Relaxed structures: Pnma TiB(001) on P42/mnm RuO2(110)

1 cell of TiB(001) on 1 of RuO2(110), with [010] along [001]; the film is strained by +3.6% and +2.1% in the plane and −1.1% along its normal. The learned potential PET-MAD placed the film on the substrate, for up to three pairs of terminations. DFT then relaxed up to 6 Å on each side of the interface, with the rest of the substrate held and the rest of the film rigid, and the same atoms of each slab alone.

The interface (12 B, 16 O, 8 Ru and 12 Ti atoms), relaxed in r2SCAN+rVV10:
48
Lattice="3.1103 0 0 0 6.3195 0 0 0 38.4" pbc="T T F"
O 3.106 0.005 6.674
Ru 1.553 0.001 7.766
O 1.556 1.961 7.798
O 1.558 4.363 7.797
Ru 0.002 3.162 7.943
O 0.002 0.001 9.056
O 3.109 3.159 9.812
Ru 0.001 0.002 10.996
O 1.556 1.221 11.011
Ru 1.555 3.16 11.026
O 1.557 5.1 11.012
O 0 3.16 12.245
O 0 0 12.946
Ru 0 3.17 14.143
Ru 1.555 0.007 14.203
O 1.555 1.933 14.176
O 1.555 4.4 14.151
O 0 6.299 15.415
O 0 3.234 16.074
Ru 1.555 3.223 17.24
O 1.555 1.226 17.336
O 1.555 5.087 17.447
Ru 0 6.275 17.499
O 0 2.894 18.826
Ti 1.555 1.455 19.263
B 0 6.145 19.7
Ti 0 3.936 20.454
B 1.555 5.765 20.528
Ti 0 0.786 21.726
B 1.555 2.652 21.74
B 0 3.02 22.632
Ti 1.555 4.846 22.776
Ti 1.555 1.699 23.916
B 0 6.178 24.016
B 1.556 5.813 24.925
Ti 0 3.969 25.013
Ti 3.109 0.807 26.179
B 1.554 2.651 26.266
B 3.109 3.015 27.166
Ti 1.554 4.865 27.257
Ti 1.554 1.704 28.431
B 3.109 6.193 28.525
B 1.554 5.821 29.439
Ti 3.108 4.004 29.459
Ti 0 0.829 30.686
B 1.553 2.628 30.824
B 3.109 3.103 31.484
Ti 1.552 4.688 31.748

The strained slab of Pnma TiB(001) alone (12 B and 12 Ti atoms), relaxed in r2SCAN+rVV10:
24
Lattice="3.1103 0 0 0 6.3195 0 0 0 25.6" pbc="T T F"
Ti 1.556 1.54 6.596
B 0.001 0.002 6.929
B 1.556 5.842 7.634
Ti 0.001 4.019 7.71
B 1.556 2.67 8.924
Ti 0.001 0.856 8.963
B 0.001 3.047 9.849
Ti 1.556 4.88 9.943
Ti 1.556 1.732 11.125
B 0.002 6.201 11.23
B 1.557 5.834 12.13
Ti 0.002 3.99 12.218
Ti 0 0.828 13.384
B 1.556 2.673 13.471
B 0 3.036 14.371
Ti 1.555 4.886 14.462
Ti 1.555 1.726 15.636
B 3.11 6.214 15.729
B 1.555 5.842 16.644
Ti 3.11 4.025 16.664
Ti 0.001 0.85 17.891
B 1.554 2.649 18.029
B 0 3.124 18.689
Ti 1.554 4.709 18.953

The interface (12 B, 16 O, 8 Ru and 12 Ti atoms), relaxed in r2SCAN+rVV10:
48
Lattice="3.1103 0 0 0 6.3195 0 0 0 38.4" pbc="T T F"
O 3.106 0.005 6.726
Ru 1.553 0.001 7.819
O 1.558 4.363 7.849
O 1.556 1.961 7.851
Ru 0.002 3.162 7.995
O 0.002 0.001 9.108
O 3.109 3.159 9.864
Ru 0.001 0.002 11.048
O 1.556 1.221 11.063
Ru 1.555 3.16 11.078
O 1.557 5.1 11.064
O 0 3.16 12.298
O 0 0 12.998
Ru 1.555 0.005 14.21
Ru 0 3.18 14.235
O 1.555 4.401 14.196
O 1.555 1.94 14.251
O 0 6.271 15.392
O 0 3.374 16.207
O 1.555 1.351 17.057
Ru 0 0.158 17.398
Ru 1.555 3.188 17.398
O 1.555 5.199 17.535
O 0 2.547 18.975
B 0 1.168 19.321
Ti 1.555 5.696 19.359
Ti 1.555 2.863 20.363
B 0 4.668 20.809
B 1.555 4.963 21.621
Ti 0 0.509 21.651
Ti 0 3.596 22.799
B 1.555 1.795 22.884
B 0 1.425 23.804
Ti 1.555 5.91 23.89
Ti 1.555 2.749 25.045
B 0 4.594 25.133
B 1.554 4.958 26.045
Ti 3.11 0.482 26.132
Ti 0 3.66 27.275
B 1.554 1.796 27.368
B 0 1.443 28.277
Ti 1.556 5.939 28.407
Ti 1.554 2.78 29.487
B 3.109 4.633 29.665
B 1.553 4.957 30.525
Ti 0.001 0.53 30.752
B 1.555 1.966 31.567
Ti 3.109 3.537 31.72

The strained slab of Pnma TiB(001) alone (12 B and 12 Ti atoms), relaxed in r2SCAN+rVV10:
24
Lattice="3.1103 0 0 0 6.3195 0 0 0 25.6" pbc="T T F"
Ti 1.556 6.05 6.66
B 0.001 1.288 6.853
Ti 1.556 2.75 7.616
B 0.001 4.652 7.866
B 1.556 4.986 8.722
Ti 0.001 0.501 8.906
Ti 0.001 3.661 9.984
B 1.556 1.846 10.104
B 0.001 1.487 11.037
Ti 1.556 5.935 11.09
Ti 1.556 2.794 12.257
B 0.001 4.638 12.345
Ti 0 0.526 13.344
B 1.556 5.003 13.257
Ti 0.001 3.704 14.487
B 1.555 1.841 14.58
B 0.001 1.487 15.489
Ti 1.557 5.983 15.619
Ti 1.555 2.825 16.698
B 3.11 4.678 16.877
B 1.554 5.002 17.737
Ti 0.002 0.574 17.964
B 1.556 2.011 18.779
Ti 3.11 3.582 18.932

The interface (12 B, 16 O, 8 Ru and 12 Ti atoms), relaxed in r2SCAN+rVV10:
48
Lattice="3.1103 0 0 0 6.3195 0 0 0 38.4" pbc="T T F"
O 3.106 0.005 6.7
Ru 1.553 0.001 7.792
O 1.556 1.961 7.824
O 1.558 4.363 7.823
Ru 0.002 3.162 7.969
O 0.002 0.001 9.082
O 3.109 3.159 9.838
Ru 0.001 0.002 11.022
O 1.556 1.221 11.037
O 1.557 5.1 11.038
Ru 1.555 3.16 11.052
O 0 3.16 12.271
O 0 0 12.972
O 1.555 4.398 14.146
O 1.555 1.931 14.234
Ru 0 3.17 14.188
Ru 1.555 6.314 14.2
O 0 6.269 15.421
O 0 3.44 16.126
O 1.556 1.478 17.074
Ru 1.555 3.454 17.306
Ru 0.001 0.248 17.381
O 1.556 5.345 17.577
B 1.556 1.621 18.513
B 0.001 1.288 19.437
Ti 1.556 5.797 19.481
O 0.001 4.226 19.58
Ti 1.556 2.857 20.413
B 0.001 4.699 20.974
Ti 0.001 0.603 21.738
B 1.556 5.039 21.755
Ti 0.001 3.647 22.946
B 1.556 1.845 22.994
B 0.001 1.473 23.908
Ti 1.556 5.948 23.976
Ti 1.556 2.8 25.153
B 0.002 4.644 25.24
Ti 0.001 0.532 26.239
B 1.556 5.009 26.152
Ti 0.001 3.703 27.387
B 1.555 1.861 27.474
B 0.001 1.49 28.379
Ti 1.556 5.991 28.512
Ti 1.556 2.796 29.658
B 0 4.668 29.709
Ti 3.109 0.514 30.726
B 1.554 5.01 30.654
Ti 0 3.741 31.747

The strained slab of Pnma TiB(001) alone (12 B and 12 Ti atoms), relaxed in r2SCAN+rVV10:
24
Lattice="3.1103 0 0 0 6.3195 0 0 0 25.92" pbc="T T F"
B 1.562 1.438 6.675
B 0.006 1.303 7.007
Ti 1.562 5.673 7.155
Ti 1.562 2.912 8.281
B 0.007 4.644 8.489
Ti 0.007 0.544 9.318
B 1.562 5.024 9.338
B 1.562 1.835 10.597
Ti 0.007 3.659 10.562
B 0.007 1.459 11.52
Ti 1.563 5.953 11.618
Ti 1.563 2.781 12.774
B 0.008 4.626 12.861
B 1.562 4.99 13.773
Ti 0.007 0.514 13.86
Ti 0.007 3.685 15.008
B 1.562 1.843 15.095
B 0.007 1.472 16
Ti 1.562 5.973 16.132
Ti 1.563 2.777 17.279
B 0.006 4.65 17.33
Ti 0.005 0.496 18.346
B 1.56 4.992 18.275
Ti 0.007 3.723 19.368
